Relaxed surfaces of InGa3AsSb3 (P63mc)

Miller indices refer to the conventional cell with roughly a = 8.6 Å, c = 7.1 Å. A slab's termination, or an adsorbate's site, needn't be the most stable one. Unless it was free, the lattice is the bulk crystal's, which may come from another functional.

A (10-10) slab (4 As, 12 Ga, 4 In and 12 Sb atoms), relaxed in r2SCAN:
32
Lattice="7.1399 0 0 0 8.6212 0 0 0 26.8409" pbc="T T F"
Sb 6.297 2.03 6.919
Sb 6.297 6.591 6.919
Ga 3.902 2.249 7.837
Ga 3.902 6.372 7.837
Sb 2.509 0 8.209
In 0.004 4.311 8.316
Ga 6.926 0 8.519
As 2.731 4.311 8.574
In 3.651 0 10.838
As 6.308 0 10.935
Ga 3.494 4.311 10.976
Sb 6.163 4.311 10.962
Ga 7.031 2.081 12.128
Ga 7.031 6.54 12.128
Sb 2.558 2.17 12.212
Sb 2.558 6.451 12.212
Sb 6.128 2.17 14.628
Sb 6.128 6.451 14.628
Ga 3.461 2.081 14.713
Ga 3.461 6.54 14.713
As 2.738 0 15.905
Sb 2.593 4.311 15.879
Ga 7.064 4.311 15.865
In 0.081 0 16.002
Ga 3.356 0 18.322
As 6.301 4.311 18.267
In 3.574 4.311 18.525
Sb 6.079 0 18.632
Ga 0.332 2.249 19.004
Ga 0.332 6.372 19.004
Sb 2.727 2.03 19.922
Sb 2.727 6.591 19.922

A (10-10) slab (4 As, 12 Ga, 4 In and 12 Sb atoms), relaxed in r2SCAN:
32
Lattice="7.1399 0 0 0 8.6212 0 0 0 26.9341" pbc="T T F"
Sb 6.259 4.311 6.89
As 6.504 0 7.123
In 4.025 0 7.707
Ga 3.884 4.311 7.872
Ga 6.931 2.138 8.358
Ga 6.931 6.483 8.358
Sb 2.519 2.183 8.535
Sb 2.519 6.439 8.535
Sb 6.158 2.233 10.922
Sb 6.158 6.388 10.922
Ga 3.497 2.076 11.051
Ga 3.497 6.545 11.051
In 0.104 0 12.172
As 2.756 0 12.241
Sb 2.574 4.311 12.19
Ga 7.045 4.311 12.296
Ga 3.476 0 14.638
Sb 6.144 0 14.744
As 6.326 4.311 14.693
In 3.674 4.311 14.762
Ga 7.067 2.234 15.883
Ga 7.067 6.387 15.883
Sb 2.588 2.077 16.012
Sb 2.588 6.544 16.012
Sb 6.089 2.128 18.399
Sb 6.089 6.493 18.399
Ga 3.361 2.173 18.576
Ga 3.361 6.448 18.576
Ga 0.314 0 19.063
In 0.455 4.311 19.227
As 2.934 4.311 19.811
Sb 2.689 0 20.045

A (11-20) slab (6 As, 18 Ga, 6 In and 18 Sb atoms), relaxed in r2SCAN:
48
Lattice="7.1399 0 0 0 14.9323 0 0 0 27.371" pbc="T T F"
Sb 2.622 6.288 6.925
Sb 6.192 8.645 6.925
Ga 0.211 6.531 7.899
Ga 3.781 8.401 7.899
Sb 2.678 2.25 9.137
Sb 6.248 12.682 9.137
In 3.565 4.921 9.227
In 7.135 10.011 9.227
As 6.27 5.024 9.51
As 2.7 9.909 9.51
Ga 0.281 2.878 9.876
Ga 3.851 12.055 9.876
Sb 6.13 1.166 11.423
Sb 2.56 13.766 11.423
Ga 3.449 1.391 11.523
Ga 7.019 13.541 11.523
Sb 2.574 6.183 11.552
Ga 7.045 6.261 11.559
Ga 3.475 8.672 11.559
Sb 6.144 8.75 11.552
In 0.084 2.446 13.685
As 2.744 2.463 13.685
Ga 3.451 4.868 13.685
Sb 6.119 5.012 13.685
Sb 2.549 9.92 13.685
Ga 7.021 10.065 13.685
In 3.654 12.487 13.685
As 6.314 12.469 13.685
Ga 3.449 1.391 15.848
Sb 2.574 6.183 15.819
Ga 7.045 6.261 15.812
Ga 3.475 8.672 15.812
Sb 6.144 8.75 15.819
Ga 7.019 13.541 15.848
Sb 6.13 1.166 15.948
Sb 2.56 13.766 15.948
Ga 0.281 2.878 17.495
Ga 3.851 12.055 17.495
As 6.27 5.024 17.861
As 2.7 9.909 17.861
In 3.565 4.921 18.144
In 7.135 10.011 18.144
Sb 2.678 2.25 18.234
Sb 6.248 12.682 18.234
Ga 0.211 6.531 19.472
Ga 3.781 8.401 19.472
Sb 2.622 6.288 20.446
Sb 6.192 8.645 20.446

A (21-30) slab (8 As, 24 Ga, 8 In and 24 Sb atoms), relaxed in r2SCAN:
64
Lattice="7.1399 0 0 0 22.8095 0 0 0 24.7737" pbc="T T F"
Sb 6.178 16.205 6.919
As 6.431 4.995 7.164
Sb 2.597 13.899 7.364
Sb 2.604 2.142 7.556
In 3.942 4.562 7.724
Ga 3.764 16.156 7.916
Ga 0.217 3.006 8.176
Sb 6.233 9.122 8.241
Ga 0.164 14.282 8.255
Sb 6.24 20.527 8.374
Ga 6.932 6.633 8.965
In 7.122 17.922 8.973
Sb 2.508 6.526 9.106
Ga 3.846 8.767 9.151
Ga 3.841 20.067 9.22
As 2.687 17.898 9.263
In 3.662 13.129 9.869
Sb 6.128 1.491 9.96
Ga 3.456 1.728 10.052
As 6.318 13.015 10.102
Ga 7.007 10.581 10.347
Sb 2.547 22.019 10.439
Sb 2.556 10.604 10.479
Ga 7.006 21.819 10.554
Sb 6.124 5.796 11.362
Ga 3.454 5.633 11.471
Ga 3.455 17.064 11.512
Sb 6.134 17.066 11.484
In 0.065 3.264 11.872
As 2.729 3.268 11.91
Ga 7.046 14.587 11.914
Sb 2.578 14.621 12.01
Sb 6.148 9.818 12.763
Ga 3.476 9.852 12.86
In 3.635 21.175 12.902
As 6.299 21.171 12.864
Sb 2.564 7.372 13.29
Ga 7.025 7.375 13.261
Ga 7.024 18.806 13.303
Sb 2.554 18.642 13.412
Ga 3.436 2.62 14.22
Sb 6.117 2.42 14.335
Sb 6.126 13.835 14.295
Ga 3.437 13.858 14.427
As 2.748 11.423 14.672
Ga 7.025 22.71 14.722
Sb 2.558 0.138 14.814
In 0.092 11.31 14.904
As 6.257 6.54 15.51
Ga 0.271 4.371 15.553
Ga 0.276 15.671 15.623
Sb 6.078 17.912 15.668
In 3.552 6.517 15.8
Ga 3.362 17.806 15.809
Sb 2.67 3.912 16.399
Ga 3.734 10.156 16.519
Sb 2.663 15.317 16.532
Ga 3.787 21.433 16.598
Ga 0.194 8.283 16.858
In 0.372 19.877 17.05
Sb 6.174 22.297 17.218
Sb 6.167 10.539 17.409
As 2.861 19.444 17.609
Sb 2.608 8.233 17.855

A (11-22) slab (8 As, 24 Ga, 8 In and 24 Sb atoms), relaxed in r2SCAN with the first 28 atoms held:
64
Lattice="11.1939 0 0 0 14.9323 0 0 0 25.9724" pbc="T T F"
As 3.024 2.489 10.698
As 8.621 4.977 10.698
Ga 9.081 2.564 11.253
Ga 3.484 4.902 11.253
In 9.21 9.955 11.409
In 3.614 12.444 11.409
Sb 6.88 1.216 11.897
Sb 1.283 6.25 11.897
Sb 6.804 8.682 11.96
Sb 1.207 13.717 11.96
Ga 1.874 1.282 12.586
Ga 7.471 6.184 12.586
Ga 1.774 8.748 12.669
Ga 7.37 13.65 12.669
Sb 10.779 2.431 13.304
Sb 5.182 5.035 13.304
As 10.898 9.955 13.448
As 5.301 12.444 13.448
Ga 5.761 10.03 14.002
Ga 0.164 12.368 14.002
In 5.891 2.489 14.159
In 0.294 4.977 14.159
Sb 3.56 8.682 14.647
Sb 9.157 13.717 14.647
Sb 3.484 1.216 14.71
Sb 9.081 6.25 14.71
Ga 9.748 8.748 15.335
Ga 4.151 13.65 15.335
As 5.903 9.864 7.795
As 0.307 12.535 7.795
Ga 7.725 8.407 8.343
Ga 2.128 13.991 8.343
Sb 9.752 1.381 8.938
Sb 4.155 6.085 8.938
Sb 10.271 8.671 8.932
Sb 4.674 13.727 8.932
In 1.296 1.5 9.024
In 6.893 5.966 9.024
Ga 0.945 10.572 8.992
Ga 6.542 11.826 8.992
Ga 5.064 8.519 9.804
Ga 10.661 13.879 9.804
Ga 4.897 1.018 10.3
Ga 10.494 6.448 10.3
Sb 2.903 9.89 10.574
Sb 8.5 12.508 10.574
Ga 9.898 1.242 15.52
Ga 4.301 6.224 15.52
As 7.775 2.438 15.966
As 2.178 5.028 15.966
Sb 7.329 9.598 16.132
Sb 1.732 12.8 16.132
In 1.835 10.038 16.417
In 7.432 12.361 16.417
Ga 2.487 2.703 16.778
Ga 8.084 4.763 16.778
Ga 6.063 1.442 17.376
Ga 0.466 6.025 17.376
Sb 0.145 1.757 17.714
Sb 5.742 5.71 17.714
Sb 11.056 8.566 17.703
Sb 5.459 13.832 17.703
Sb 4.521 3.208 18.522
Sb 10.118 4.258 18.522
